Relaxed structures: P63/mmc Tl(0001) on Fm-3m NaI(100)

15 cells of Tl(0001) on 8 of NaI(100), with [25-70] along [001]; the film is strained by +3.2% and −0.7% in the plane and −1.1% along its normal. The learned potential PET-MAD placed the film on the substrate, for up to three pairs of terminations. DFT then relaxed up to 6 Å on each side of the interface, with the rest of the substrate held and the rest of the film rigid, and the same atoms of each slab alone.

The interface (I48Na48Tl75), relaxed in r2SCAN+rVV10:
171
Lattice="9.0239 9.0239 0 -9.0239 9.0239 0 0 0 44.8" pbc="T T F"
I -4.506 4.511 7.186
I 0.006 4.511 7.186
I -9.018 9.023 7.186
I -4.506 9.023 7.186
I 0.006 9.023 7.186
I 4.518 9.023 7.186
I -4.506 13.535 7.186
I 0.006 13.535 7.186
Na -2.249 2.256 7.359
Na -6.761 6.768 7.359
Na -2.249 6.768 7.359
Na 2.263 6.768 7.359
Na -6.761 11.28 7.359
Na -2.249 11.28 7.359
Na 2.263 11.28 7.359
Na -2.249 15.792 7.359
Na -4.5 4.517 10.396
Na 0.012 4.517 10.396
Na -9.012 9.028 10.396
Na -4.5 9.028 10.396
Na 0.012 9.028 10.396
Na 4.524 9.028 10.396
Na -4.5 13.54 10.396
Na 0.012 13.54 10.396
I -2.253 2.257 10.462
I -6.765 6.769 10.462
I -2.253 6.769 10.462
I 2.259 6.769 10.462
I -6.765 11.281 10.462
I -2.253 11.281 10.462
I 2.259 11.281 10.462
I -2.253 15.793 10.462
I 0 0 13.619
Na -2.256 2.256 13.619
Na 2.256 2.256 13.619
I -4.512 4.512 13.619
I 0 4.512 13.619
I 4.512 4.512 13.619
Na -6.768 6.768 13.619
Na -2.256 6.768 13.619
Na 2.256 6.768 13.619
Na 6.768 6.768 13.619
I -4.512 9.024 13.619
I 0 9.024 13.619
I 4.512 9.024 13.619
Na -2.256 11.28 13.619
Na 2.256 11.28 13.619
I 0 13.536 13.619
Na 0 0 16.809
I -2.256 2.256 16.809
I 2.256 2.256 16.809
Na -4.512 4.512 16.809
Na 0 4.512 16.809
Na 4.512 4.512 16.809
I -6.768 6.768 16.809
I -2.256 6.768 16.809
I 2.256 6.768 16.809
I 6.768 6.768 16.809
Na -4.512 9.024 16.809
Na 0 9.024 16.809
Na 4.512 9.024 16.809
I -2.256 11.28 16.809
I 2.256 11.28 16.809
Na 0 13.536 16.809
I 0.005 0.004 20.001
Na -2.25 2.261 20.005
I -4.513 4.511 20.006
I 0.011 4.511 20.004
I 4.514 4.513 19.992
Na -2.25 6.762 20.003
Na 2.262 6.771 20.007
Na 6.769 6.774 19.987
I -4.511 9.014 19.999
I 0.004 9.02 20
I 4.513 9.033 20.001
Na -6.761 11.277 20.008
Na -2.256 11.274 19.984
Na 2.252 11.282 20.01
I -0.002 13.536 19.996
Na 2.253 15.789 20.009
Na -4.496 13.54 23.144
Na 0.001 0.013 23.167
I -2.246 2.277 23.213
Na 0.034 4.511 23.172
I -2.247 6.743 23.209
I 2.275 6.78 23.22
I 6.76 6.793 23.175
Na -4.507 8.989 23.16
Na -0.006 9.012 23.166
Na 4.514 9.059 23.163
I -6.745 11.271 23.221
I -2.267 11.26 23.168
I 2.236 11.29 23.227
Na -0.038 13.537 23.156
Na 4.503 13.534 23.173
I 2.239 15.781 23.226
Tl -1.889 4.467 26.625
Tl -4.82 6.33 26.625
Tl 4.171 7.973 26.645
Tl 4.209 11.626 26.625
Tl 1.274 13.483 26.648
Tl 1.073 2.649 26.705
Tl 4.143 4.446 26.677
Tl 1.087 6.265 26.702
Tl -7.842 8.066 26.678
Tl -1.849 8.143 26.659
Tl 7.164 9.8 26.654
Tl 1.207 9.87 26.67
Tl -4.863 9.958 26.65
Tl -1.787 11.713 26.7
Tl -1.797 15.233 26.698
Tl 0.338 0.816 29.418
Tl -2.619 2.634 29.357
Tl 0.319 4.461 29.428
Tl -2.627 6.286 29.361
Tl 3.317 6.258 29.374
Tl 6.353 8.029 29.395
Tl -5.652 8.072 29.376
Tl 0.345 8.099 29.414
Tl -2.683 9.904 29.399
Tl 3.388 9.864 29.375
Tl -5.716 11.677 29.375
Tl 0.393 11.691 29.386
Tl -2.709 13.474 29.419
Tl 3.427 13.481 29.373
Tl 0.386 15.261 29.39
Tl 1.226 2.651 32.016
Tl -1.782 4.456 32.016
Tl 4.234 4.456 32.016
Tl -4.79 6.261 32.016
Tl 1.226 6.261 32.016
Tl -7.798 8.066 32.016
Tl -1.782 8.066 32.016
Tl 4.234 8.066 32.016
Tl -4.79 9.871 32.016
Tl 1.226 9.871 32.016
Tl 7.242 9.871 32.016
Tl -1.782 11.675 32.016
Tl 4.234 11.675 32.016
Tl 1.226 13.48 32.016
Tl -1.782 15.285 32.016
Tl 0.33 0.848 34.733
Tl 0.33 4.457 34.733
Tl -2.677 6.262 34.733
Tl 3.338 6.262 34.733
Tl -5.686 8.067 34.733
Tl 0.33 8.067 34.733
Tl 6.346 8.067 34.733
Tl -2.678 9.872 34.733
Tl 3.338 9.872 34.733
Tl -5.686 11.676 34.733
Tl 0.33 11.676 34.733
Tl 6.346 11.676 34.733
Tl -2.678 13.481 34.733
Tl 3.338 13.481 34.733
Tl 0.33 15.286 34.733
Tl 1.233 2.649 37.511
Tl -1.775 4.454 37.511
Tl 4.241 4.454 37.511
Tl -4.783 6.259 37.511
Tl 1.233 6.259 37.511
Tl -7.79 8.064 37.511
Tl -1.775 8.064 37.511
Tl 4.241 8.064 37.511
Tl -4.783 9.868 37.511
Tl 1.233 9.868 37.511
Tl 7.249 9.868 37.511
Tl -1.775 11.673 37.511
Tl 4.241 11.673 37.511
Tl 1.233 13.478 37.511
Tl -1.775 15.283 37.511

The strained slab of P63/mmc Tl(0001) alone (Tl75), relaxed in r2SCAN+rVV10:
75
Lattice="9.0239 9.0239 0 -9.0239 9.0239 0 0 0 24" pbc="T T F"
Tl -1.837 4.447 6.647
Tl 4.18 4.44 6.65
Tl 1.168 6.248 6.65
Tl -4.835 6.256 6.645
Tl 4.184 8.042 6.649
Tl -7.846 8.052 6.649
Tl -1.831 8.067 6.647
Tl -4.841 9.865 6.649
Tl 1.184 9.859 6.646
Tl -1.824 11.668 6.649
Tl 4.189 11.661 6.646
Tl 1.188 13.47 6.648
Tl -1.827 15.267 6.647
Tl 1.167 2.638 6.65
Tl 7.189 9.851 6.651
Tl 0.333 0.831 9.378
Tl 0.334 4.445 9.378
Tl 3.337 6.249 9.379
Tl -2.667 6.256 9.375
Tl -5.68 8.054 9.377
Tl 0.336 8.06 9.377
Tl 6.35 8.05 9.378
Tl -2.676 9.865 9.378
Tl 3.349 9.859 9.376
Tl -5.688 11.663 9.379
Tl 0.339 11.665 9.376
Tl 6.356 11.665 9.377
Tl -2.679 13.469 9.378
Tl 3.352 13.47 9.376
Tl 0.335 15.27 9.378
Tl 1.192 2.639 12.004
Tl -1.816 4.444 12.004
Tl 4.2 4.444 12.004
Tl -4.824 6.249 12.004
Tl 1.192 6.249 12.004
Tl -7.832 8.053 12.004
Tl -1.816 8.053 12.004
Tl 4.2 8.053 12.004
Tl -4.824 9.858 12.004
Tl 1.192 9.858 12.004
Tl 7.208 9.858 12.004
Tl -1.816 11.663 12.004
Tl 4.2 11.663 12.004
Tl 1.192 13.468 12.004
Tl -1.816 15.273 12.004
Tl 0.296 0.835 14.721
Tl 0.296 4.445 14.721
Tl -2.712 6.25 14.721
Tl 3.304 6.25 14.721
Tl -5.72 8.055 14.721
Tl 0.296 8.055 14.721
Tl 6.312 8.055 14.721
Tl -2.712 9.859 14.721
Tl 3.304 9.859 14.721
Tl -5.72 11.664 14.721
Tl 0.296 11.664 14.721
Tl 6.312 11.664 14.721
Tl -2.712 13.469 14.721
Tl 3.304 13.469 14.721
Tl 0.296 15.274 14.721
Tl 1.199 2.637 17.5
Tl -1.809 4.442 17.5
Tl 4.207 4.442 17.5
Tl -4.817 6.246 17.5
Tl 1.199 6.247 17.5
Tl -7.825 8.051 17.5
Tl -1.809 8.051 17.5
Tl 4.207 8.051 17.5
Tl -4.817 9.856 17.5
Tl 1.199 9.856 17.5
Tl 7.215 9.856 17.5
Tl -1.809 11.661 17.5
Tl 4.207 11.661 17.5
Tl 1.199 13.466 17.5
Tl -1.809 15.27 17.5
